Relaxed structures from a DFT study of interstitial Ni at the P core of the 30° Shockley partial in GaP (F-43m)

They can include metastable forms and reference structures, such as a clean host or a free molecule. Learned potentials proposed many of the starting structures, and made any amorphous part.

The defect in the dipole's cell (Ga288NiP288), relaxed in r2SCAN:
577
Lattice="20.6184 -18.908 0.9328 19.5518 18.908 -0.8187 0 0 15.4207" pbc="T T T"
P 12.015 9.044 -0.343
Ga 27.621 9.832 -0.275
P 16.535 5.897 -0.174
Ga 25.442 6.672 -0.196
P 18.739 9.033 -0.155
P 25.412 9.03 -0.2
Ga 14.26 9.824 -0.223
P 14.285 12.189 -0.197
P 21.073 2.742 -0.066
Ga 16.602 3.542 -0.109
Ga 23.289 3.53 -0.091
P 23.224 5.888 -0.144
Ga 18.767 6.675 -0.142
Ga 20.967 9.814 -0.15
P 20.967 12.173 -0.116
Ga 16.527 12.97 -0.125
Ga 23.187 12.956 -0.144
P 23.207 15.315 -0.072
Ga 14.641 0.398 0.046
Ga 21.184 0.384 0.045
P 16.59 15.331 -0.042
Ga 18.831 16.132 -0.017
P 12.487 -0.433 0.12
Ga 25.829 -2.746 0.23
Ga 12.492 -2.8 0.274
P 28.168 -6.671 0.388
P 30.426 -3.449 0.388
Ga 10.313 -6.05 0.45
Ga 30.408 -5.836 0.481
P 10.341 -3.732 0.453
P 8.068 -6.734 0.573
Ga 5.859 -2.801 0.689
Ga 32.694 -2.702 0.827
P 5.911 -0.429 0.819
Ga 3.761 0.417 0.921
P 39.641 -0.407 1.06
Ga 37.437 0.396 1.118
P 4.042 2.769 1.144
P 32.868 -0.356 1.228
Ga 6.302 3.546 1.197
P 6.373 5.908 1.31
Ga 33.164 3.603 1.441
P 9.241 -0.611 1.537
P 33.2 5.953 1.476
Ga 8.628 6.657 1.491
P 10.977 2.706 1.599
P 30.953 2.887 1.608
Ga 28.759 6.73 1.61
P 28.743 9.077 1.631
Ga 10.893 9.858 1.559
Ga 13.232 3.517 1.748
P 13.157 5.883 1.66
P 26.56 5.902 1.723
Ga 15.399 6.674 1.739
P 15.384 9.037 1.718
Ga 24.301 9.811 1.736
P 17.727 2.747 1.841
P 24.408 2.747 1.84
Ga 26.617 3.539 1.776
P 19.886 5.888 1.793
Ga 22.11 6.671 1.784
P 22.08 9.029 1.774
Ga 17.621 9.819 1.77
P 17.635 12.181 1.804
P 24.293 12.169 1.766
Ga 19.866 12.968 1.822
P 28.888 -0.392 1.882
Ga 24.538 0.388 1.937
Ga 19.952 3.53 1.851
P 19.915 15.33 1.903
Ga 22.141 16.13 1.885
P 15.657 -0.4 2.031
P 22.326 -0.404 1.973
Ga 11.356 0.321 2.006
Ga 17.867 0.391 1.991
P 18.01 -16.143 2.12
Ga 20.232 -15.345 2.089
P 20.235 -3.544 2.107
Ga 15.779 -2.759 2.131
Ga 22.459 -2.76 2.109
P 20.295 -12.984 2.163
Ga 15.863 -12.182 2.221
Ga 22.525 -12.197 2.173
P 15.868 -9.826 2.244
P 22.549 -9.835 2.201
Ga 24.784 -9.052 2.245
Ga 18.088 -9.044 2.202
P 18.067 -6.686 2.186
P 24.778 -6.69 2.219
Ga 20.291 -5.903 2.171
P 13.573 -3.56 2.218
P 26.974 -3.536 2.199
Ga 29.206 -2.71 2.239
Ga 30.94 0.628 2.241
Ga 13.612 -5.92 2.26
Ga 27.014 -5.897 2.289
Ga 9.176 -2.872 2.303
Ni 9.12 1.433 2.331
P 29.278 -9.868 2.393
Ga 11.418 -9.072 2.37
P 11.403 -6.721 2.396
P 31.532 -6.669 2.443
Ga 6.955 -5.958 2.515
P 6.966 -3.605 2.571
Ga 33.785 -5.912 2.653
P 33.838 -3.549 2.735
Ga 7.058 0.383 2.699
Ga 36.103 -2.778 2.827
P 2.732 -0.408 2.861
Ga 0.533 0.402 2.916
P 36.337 -0.419 3.028
Ga 34.144 0.362 3.125
P 7.453 2.738 3.115
P 34.248 2.753 3.325
Ga 32.096 6.722 3.423
Ga 9.845 3.471 3.535
Ga 29.887 3.696 3.547
P 9.771 5.839 3.459
P 29.858 6.02 3.538
P 12.015 9.042 3.514
Ga 12.015 6.663 3.563
Ga 14.258 9.827 3.634
Ga 27.633 9.835 3.577
P 14.359 2.735 3.717
P 27.728 2.757 3.697
P 16.529 5.889 3.682
P 23.231 5.891 3.709
Ga 18.763 6.671 3.713
Ga 25.448 6.682 3.656
P 18.74 9.032 3.699
P 25.417 9.04 3.654
Ga 20.969 9.816 3.705
P 14.277 12.195 3.661
P 20.976 12.178 3.738
Ga 16.52 12.971 3.734
Ga 23.2 12.964 3.711
Ga 27.803 0.374 3.826
P 21.078 2.744 3.787
Ga 16.596 3.53 3.751
Ga 23.292 3.531 3.762
P 16.573 15.332 3.823
P 23.244 15.328 3.784
Ga 18.811 16.13 3.844
P 19.008 -0.402 3.911
P 25.607 -0.405 3.904
Ga 14.494 0.384 3.939
Ga 21.214 0.387 3.891
P 21.332 -16.139 4.011
Ga 23.571 -15.342 4.02
Ga 19.116 -2.759 4.025
Ga 16.902 -15.349 4.065
P 16.961 -12.984 4.132
P 23.639 -12.981 4.104
Ga 19.182 -12.196 4.099
P 19.199 -9.833 4.126
Ga 21.426 -9.049 4.125
P 21.411 -6.689 4.107
Ga 16.954 -5.907 4.115
Ga 23.643 -5.908 4.132
P 16.903 -3.549 4.055
P 23.588 -3.549 4.06
Ga 12.448 -2.782 4.141
Ga 25.818 -2.755 4.092
P 12.261 -0.432 4.055
Ga 25.88 -12.2 4.167
P 25.914 -9.833 4.187
Ga 14.759 -9.051 4.182
P 14.739 -6.696 4.173
P 28.171 -6.668 4.242
P 30.441 -3.446 4.239
P 12.546 -9.842 4.265
Ga 28.158 -9.046 4.292
Ga 10.259 -5.895 4.31
Ga 30.413 -5.833 4.333
P 10.22 -3.499 4.318
P 8.062 -6.718 4.427
Ga 5.919 -2.803 4.549
Ga 32.731 -2.733 4.669
P 6.128 -0.436 4.69
Ga 31.009 0.625 4.722
Ga 3.904 0.4 4.772
P 39.578 -0.408 4.932
Ga 37.377 0.398 5.001
P 4.094 2.762 5
P 33.059 -0.413 5.073
Ga 6.361 3.536 5.083
P 6.391 5.903 5.166
Ga 33.185 3.609 5.275
P 33.208 5.957 5.331
P 30.989 2.87 5.425
Ga 8.64 6.664 5.352
Ga 10.894 9.862 5.414
P 10.98 2.681 5.539
P 13.156 5.879 5.521
Ga 28.755 6.737 5.489
P 28.742 9.081 5.494
Ga 13.221 3.513 5.62
Ga 26.608 3.543 5.612
P 19.888 5.888 5.647
P 26.556 5.905 5.578
Ga 15.398 6.671 5.595
Ga 22.112 6.669 5.636
P 15.384 9.035 5.571
P 22.079 9.027 5.628
Ga 17.622 9.816 5.624
Ga 24.3 9.807 5.592
P 24.289 12.163 5.627
P 29.066 -0.341 5.728
P 17.734 2.747 5.695
P 24.4 2.747 5.696
Ga 19.957 3.531 5.704
P 17.638 12.178 5.656
Ga 19.868 12.967 5.673
P 19.919 15.329 5.749
Ga 22.144 16.134 5.729
P 15.685 -0.408 5.837
P 22.304 -0.406 5.844
Ga 17.886 0.391 5.815
Ga 24.506 0.387 5.817
Ga 20.221 -15.342 5.946
P 17.996 -16.141 5.979
P 20.29 -12.981 6.019
Ga 22.521 -12.19 6.03
P 18.066 -6.686 6.046
Ga 20.289 -5.904 6.029
P 13.581 -3.573 6.047
P 20.232 -3.546 5.968
Ga 15.784 -2.767 5.973
Ga 22.454 -2.762 5.968
Ga 11.181 0.363 6.042
Ga 15.868 -12.179 6.074
P 15.869 -9.824 6.103
P 22.549 -9.829 6.056
Ga 18.089 -9.044 6.06
Ga 24.786 -9.045 6.102
P 24.785 -6.681 6.074
Ga 13.619 -5.93 6.103
Ga 27.024 -5.885 6.142
P 26.996 -3.519 6.05
Ga 29.234 -2.678 6.087
P 29.281 -9.864 6.245
Ga 11.418 -9.077 6.191
P 11.406 -6.727 6.186
P 31.53 -6.665 6.3
Ga 6.952 -5.974 6.381
Ga 9.158 -2.885 6.371
Ga 33.781 -5.908 6.518
P 6.951 -3.627 6.461
P 33.825 -3.545 6.614
Ga 36.086 -2.766 6.694
P 2.743 -0.402 6.667
Ga 0.545 0.405 6.732
Ga 7.081 0.411 6.703
P 36.267 -0.402 6.925
Ga 34.057 0.421 7.048
P 7.475 2.737 7.022
P 9.158 -0.593 7.06
P 34.235 2.786 7.192
P 9.768 5.851 7.319
Ga 32.089 6.727 7.276
Ga 9.769 3.47 7.364
Ga 29.893 3.592 7.382
P 29.873 5.951 7.384
Ga 12.012 6.669 7.419
P 12.016 9.047 7.368
Ga 27.622 9.828 7.435
P 27.71 2.773 7.542
P 16.537 5.897 7.538
Ga 25.442 6.672 7.514
P 25.412 9.029 7.51
Ga 14.261 9.825 7.488
P 14.285 12.19 7.513
Ga 27.881 0.42 7.619
P 14.39 2.741 7.57
P 21.073 2.742 7.645
Ga 16.611 3.541 7.607
Ga 23.29 3.53 7.619
P 23.224 5.888 7.566
Ga 18.769 6.676 7.568
P 18.741 9.034 7.555
Ga 20.969 9.815 7.561
P 20.969 12.175 7.594
Ga 16.527 12.97 7.586
Ga 23.189 12.959 7.567
P 23.211 15.319 7.64
P 25.667 -0.393 7.73
P 16.589 15.331 7.669
Ga 18.829 16.133 7.695
P 12.477 -0.443 7.848
P 18.973 -0.401 7.775
Ga 14.634 0.395 7.765
Ga 21.186 0.384 7.756
P 21.338 -16.138 7.856
Ga 16.901 -15.344 7.927
Ga 23.578 -15.342 7.862
P 16.888 -3.546 7.914
P 23.598 -3.543 7.912
Ga 19.105 -2.758 7.882
Ga 25.828 -2.746 7.94
P 16.96 -12.981 7.99
P 23.641 -12.981 7.952
Ga 19.182 -12.194 7.956
Ga 25.884 -12.205 8.019
P 19.201 -9.832 7.982
P 25.915 -9.836 8.04
Ga 14.749 -9.051 8.039
Ga 21.428 -9.047 7.982
P 14.726 -6.693 8.032
P 21.416 -6.687 7.962
Ga 16.944 -5.905 7.972
Ga 23.647 -5.903 7.986
Ga 12.496 -2.81 7.987
P 12.527 -9.824 8.119
Ga 28.158 -9.048 8.146
P 28.168 -6.67 8.098
P 30.426 -3.449 8.099
Ga 10.317 -6.059 8.159
Ga 30.408 -5.835 8.191
P 10.347 -3.744 8.161
P 8.071 -6.739 8.283
Ga 5.863 -2.791 8.402
Ga 32.693 -2.701 8.537
P 5.905 -0.413 8.547
Ga 3.756 0.426 8.644
P 39.634 -0.407 8.776
Ga 37.433 0.396 8.831
P 32.867 -0.355 8.938
P 4.058 2.775 8.863
Ga 6.328 3.546 8.932
P 6.383 5.908 9.028
Ga 33.163 3.604 9.15
P 33.199 5.954 9.186
Ga 8.638 6.666 9.21
P 9.216 -0.601 9.326
P 10.993 2.697 9.344
P 30.952 2.887 9.319
Ga 28.76 6.729 9.32
P 28.744 9.075 9.341
Ga 10.894 9.862 9.27
P 13.164 5.893 9.371
P 26.56 5.901 9.433
P 15.387 9.04 9.429
Ga 24.302 9.811 9.447
Ga 13.221 3.532 9.451
Ga 26.617 3.539 9.487
P 19.887 5.889 9.504
Ga 15.403 6.679 9.45
Ga 22.111 6.671 9.494
P 22.081 9.03 9.484
Ga 17.623 9.821 9.48
P 17.637 12.183 9.515
P 24.295 12.169 9.476
Ga 19.867 12.969 9.533
P 28.887 -0.391 9.593
Ga 24.539 0.388 9.647
P 17.732 2.747 9.556
P 24.408 2.747 9.55
Ga 19.955 3.531 9.563
P 19.917 15.331 9.613
Ga 22.143 16.131 9.596
P 15.66 -0.402 9.742
P 22.327 -0.404 9.684
Ga 11.31 0.371 9.702
Ga 17.869 0.392 9.701
P 18.008 -16.142 9.83
Ga 20.23 -15.343 9.798
P 20.236 -3.545 9.817
Ga 15.782 -2.76 9.842
Ga 22.459 -2.76 9.82
P 20.294 -12.982 9.874
Ga 15.862 -12.182 9.931
Ga 22.524 -12.196 9.884
P 22.548 -9.834 9.912
Ga 18.088 -9.045 9.912
P 18.068 -6.687 9.897
P 24.777 -6.688 9.93
Ga 20.291 -5.903 9.881
P 13.577 -3.563 9.93
P 26.973 -3.535 9.908
Ga 29.206 -2.709 9.949
P 15.867 -9.826 9.955
Ga 24.783 -9.05 9.956
Ga 13.614 -5.923 9.972
Ga 27.014 -5.896 9.999
Ga 9.191 -2.891 10.013
Ga 30.94 0.629 9.952
P 29.279 -9.862 10.102
Ga 11.42 -9.077 10.079
P 11.407 -6.728 10.104
P 31.533 -6.666 10.154
Ga 6.958 -5.961 10.223
P 6.976 -3.608 10.275
Ga 33.785 -5.91 10.363
P 33.837 -3.549 10.446
Ga 7.213 0.39 10.351
Ga 36.102 -2.777 10.538
P 2.729 -0.408 10.575
Ga 0.531 0.404 10.63
P 36.334 -0.418 10.74
Ga 34.142 0.363 10.836
P 7.5 2.711 10.844
P 34.246 2.754 11.035
Ga 32.097 6.722 11.135
Ga 9.78 3.448 11.191
P 9.773 5.838 11.168
P 29.858 6.02 11.249
P 12.015 9.044 11.223
Ga 29.887 3.696 11.258
Ga 12.013 6.666 11.272
Ga 14.258 9.829 11.344
Ga 27.633 9.833 11.287
P 14.356 2.743 11.419
P 27.728 2.757 11.407
P 16.53 5.89 11.393
P 23.231 5.891 11.42
Ga 18.764 6.673 11.424
Ga 25.448 6.681 11.366
P 18.742 9.033 11.41
P 25.418 9.039 11.364
Ga 20.971 9.818 11.416
P 14.278 12.196 11.371
P 20.98 12.181 11.448
Ga 16.52 12.971 11.445
Ga 23.205 12.969 11.421
Ga 27.803 0.374 11.537
P 21.079 2.744 11.498
Ga 16.593 3.531 11.462
Ga 23.293 3.531 11.473
P 16.574 15.332 11.533
P 23.256 15.334 11.491
P 19.01 -0.402 11.62
P 25.607 -0.405 11.614
Ga 14.487 0.391 11.638
Ga 21.216 0.387 11.601
Ga 18.812 16.13 11.553
P 21.33 -16.137 11.719
Ga 23.568 -15.339 11.73
Ga 19.117 -2.76 11.736
P 12.249 -0.419 11.738
Ga 16.9 -15.348 11.774
P 16.96 -12.983 11.842
P 23.638 -12.979 11.814
Ga 19.181 -12.195 11.809
P 19.198 -9.832 11.837
Ga 21.425 -9.048 11.835
P 21.411 -6.688 11.818
Ga 16.954 -5.907 11.826
Ga 23.642 -5.906 11.842
P 16.904 -3.55 11.766
P 23.588 -3.548 11.77
Ga 12.445 -2.774 11.845
Ga 25.818 -2.755 11.803
Ga 25.881 -12.198 11.879
P 25.914 -9.831 11.896
Ga 14.759 -9.051 11.894
P 14.739 -6.696 11.885
P 30.441 -3.445 11.949
P 12.546 -9.843 11.977
Ga 28.157 -9.041 12.001
P 28.171 -6.665 11.952
Ga 10.264 -5.907 12.019
Ga 30.413 -5.832 12.044
P 10.228 -3.519 12.024
P 8.063 -6.72 12.136
Ga 5.934 -2.788 12.25
Ga 32.73 -2.733 12.38
P 6.183 -0.421 12.352
Ga 31.009 0.625 12.433
Ga 3.937 0.397 12.462
P 39.576 -0.408 12.643
Ga 37.376 0.398 12.712
P 4.084 2.76 12.707
P 33.058 -0.412 12.784
Ga 6.342 3.53 12.767
P 6.391 5.899 12.87
Ga 33.185 3.609 12.987
P 33.207 5.957 13.043
P 30.988 2.871 13.136
Ga 8.638 6.669 13.052
Ga 10.893 9.862 13.124
P 10.946 2.679 13.211
P 13.152 5.879 13.229
Ga 28.755 6.738 13.201
P 28.742 9.082 13.206
Ga 13.195 3.511 13.31
Ga 26.608 3.544 13.323
P 26.556 5.906 13.289
Ga 15.395 6.67 13.305
Ga 22.112 6.669 13.347
P 15.383 9.034 13.281
P 22.079 9.027 13.339
Ga 17.621 9.816 13.334
Ga 24.3 9.807 13.302
P 24.289 12.163 13.337
P 29.065 -0.341 13.439
P 17.733 2.747 13.405
P 24.401 2.747 13.407
Ga 19.956 3.531 13.414
P 19.888 5.889 13.357
P 17.638 12.178 13.366
Ga 19.869 12.968 13.383
Ga 22.149 16.134 13.434
P 15.683 -0.406 13.536
Ga 17.885 0.391 13.521
Ga 24.506 0.388 13.528
P 19.922 15.329 13.457
P 22.304 -0.406 13.555
P 17.993 -16.141 13.688
Ga 20.217 -15.341 13.654
P 20.289 -12.98 13.729
Ga 22.519 -12.189 13.739
Ga 20.289 -5.904 13.74
P 20.232 -3.545 13.679
Ga 15.783 -2.764 13.681
Ga 22.454 -2.762 13.679
Ga 11.188 0.369 13.727
Ga 15.868 -12.179 13.786
P 15.869 -9.823 13.814
P 22.549 -9.827 13.766
Ga 18.089 -9.043 13.771
Ga 24.785 -9.042 13.811
P 18.066 -6.685 13.757
P 24.784 -6.679 13.784
Ga 13.617 -5.924 13.812
P 13.578 -3.566 13.754
P 26.996 -3.518 13.761
Ga 29.234 -2.677 13.798
Ga 11.419 -9.076 13.905
P 11.407 -6.726 13.901
Ga 27.024 -5.884 13.853
P 29.279 -9.86 13.952
P 31.53 -6.665 14.011
Ga 6.951 -5.972 14.088
Ga 9.163 -2.895 14.065
Ga 33.781 -5.908 14.228
P 6.953 -3.626 14.165
P 33.826 -3.545 14.325
Ga 36.086 -2.766 14.404
P 2.759 -0.403 14.359
Ga 0.556 0.403 14.434
Ga 7.107 0.404 14.399
P 36.267 -0.402 14.636
P 9.191 -0.604 14.711
P 7.457 2.738 14.715
Ga 34.057 0.421 14.758
P 34.235 2.786 14.902
Ga 9.745 3.479 15.042
P 9.761 5.857 15.018
Ga 32.089 6.728 14.988
Ga 29.894 3.593 15.093
P 29.873 5.952 15.095
Ga 12.008 6.666 15.127
Ga 27.88 0.421 15.33
P 14.377 2.742 15.267
P 27.71 2.774 15.253
P 25.667 -0.393 15.441
P 18.97 -0.4 15.484
P 21.332 -16.139 15.562
Ga 16.902 -15.345 15.638
Ga 23.567 -15.343 15.568
P 16.886 -3.544 15.623
P 23.598 -3.543 15.623
Ga 19.104 -2.757 15.592
P 16.961 -12.981 15.7
P 23.639 -12.982 15.659
Ga 19.183 -12.194 15.667
Ga 25.882 -12.202 15.722
P 19.202 -9.833 15.693
P 25.914 -9.835 15.747
Ga 14.748 -9.048 15.75
Ga 21.429 -9.047 15.692
P 14.724 -6.69 15.742
P 21.416 -6.687 15.673
Ga 16.943 -5.903 15.683
Ga 23.648 -5.903 15.697
P 12.527 -9.823 15.833
Ga 28.157 -9.049 15.856
